Relaxed crystal structures

CrPd5Ag4 (R-3m), relaxed in r2SCAN:
{"group": "R-3m", "cell": {"a": 2.826, "c": 68.257}, "sites": [["Cr", "3a", 0, 0, 0], ["Pd", "6c", 0, 0, 0.0991], ["Ag", "6c", 0, 0, 0.2005], ["Pd", "6c", 0, 0, 0.3025], ["Ag", "6c", 0, 0, 0.3986], ["Pd", "3b", 0, 0, 0.5]]}
